Relaxed surfaces of Zr6PbBa (Cmcm)

Miller indices refer to the conventional cell with roughly a = 4.6 Å, b = 42.4 Å, c = 4.6 Å. A slab's termination, or an adsorbate's site, needn't be the most stable one. Unless it was free, the lattice is the bulk crystal's, which may come from another functional.

A (010) slab (2 Ba, 2 Pb and 12 Zr atoms), relaxed in r2SCAN:
16
Lattice="4.5818 0 0 0 4.5694 0 0 0 33.799" pbc="T T F"
Ba 1.145 0 7.883
Pb 3.436 2.285 9.154
Zr 3.436 0 11.33
Zr 1.145 2.285 11.33
Zr 1.145 0 13.521
Zr 3.436 2.285 13.541
Zr 3.436 0 15.765
Zr 1.145 2.285 15.784
Zr 1.145 0 18.034
Zr 3.436 2.285 18.015
Zr 3.436 0 20.278
Zr 1.145 2.285 20.258
Zr 1.145 0 22.469
Zr 3.436 2.285 22.469
Pb 1.145 2.285 24.645
Ba 3.436 0 25.916
